Relaxed crystal structures

Na3MoCl6 (P-31c), relaxed in r2SCAN+U:
{"group": "P-31c", "cell": {"a": 6.857, "c": 12.319}, "sites": [["Na", "2a", 0, 0, 0.25], ["Na", "4f", "1/3", "2/3", 0.5382], ["Mo", "2c", "1/3", "2/3", 0.25], ["Cl", "12i", 0.048, 0.3686, 0.1307]]}

TaMoCl7 (P42/mmc), relaxed in r2SCAN+U:
{"group": "P4_2/mmc", "cell": {"a": 7.208, "c": 9.886}, "sites": [["Mo", "2a", 0, 0, 0], ["Ta", "2c", 0, 0.5, 0], ["Cl", "2e", 0, 0, 0.25], ["Cl", "4i", 0, 0.5, 0.2332], ["Cl", "8q", 0.2372, 0.2507, 0]]}

MoI2Cl (Cmcm), relaxed in r2SCAN+U:
{"group": "Cmcm", "cell": {"a": 12.996, "b": 6.92, "c": 6.643}, "sites": [["Mo", "4a", 0, 0, 0], ["Cl", "4c", 0, 0.2669, 0.25], ["I", "8g", 0.1492, 0.8213, 0.25]]}

Be2MoI2Cl5 (Pma2), relaxed in r2SCAN+U:
{"group": "Pma2", "cell": {"a": 6.66, "b": 6.673, "c": 13.993}, "sites": [["Mo", "2a", 0, 0, 0], ["Cl", "2c", 0.25, 0.2761, -0.0001], ["I", "2c", 0.25, 0.8195, 0.1396], ["I", "2c", 0.25, 0.8174, 0.8609], ["Be", "2a", 0, 0, 0.4912], ["Be", "2b", 0, 0.5, 0.4919], ["Cl", "2c", 0.25, 0.0003, 0.5764], ["Cl", "2c", 0.25, 0.5002, 0.5773], ["Cl", "4d", 0.0002, 0.2506, 0.4063]]}

ScMoI2Cl4 (Pmma), relaxed in r2SCAN+U:
{"group": "Pmma", "cell": {"a": 6.507, "b": 12.386, "c": 6.722}, "sites": [["Mo", "2a", 0, 0, 0], ["Cl", "2e", 0.25, 0, 0.2777], ["I", "4k", 0.25, 0.1583, 0.8176], ["Sc", "2d", 0, 0.5, 0.5], ["Cl", "2f", 0.25, 0.5, 0.7842], ["Cl", "4k", 0.25, 0.3667, 0.3566]]}

LuMoI2Cl4 (Pmma), relaxed in r2SCAN+U:
{"group": "Pmma", "cell": {"a": 6.738, "b": 12.402, "c": 6.729}, "sites": [["Mo", "2a", 0, 0, 0], ["Cl", "2e", 0.25, 0, 0.2722], ["I", "4k", 0.25, 0.1562, 0.8202], ["Lu", "2d", 0, 0.5, 0.5], ["Cl", "2f", 0.25, 0.5, 0.7943], ["Cl", "4k", 0.25, 0.362, 0.3518]]}
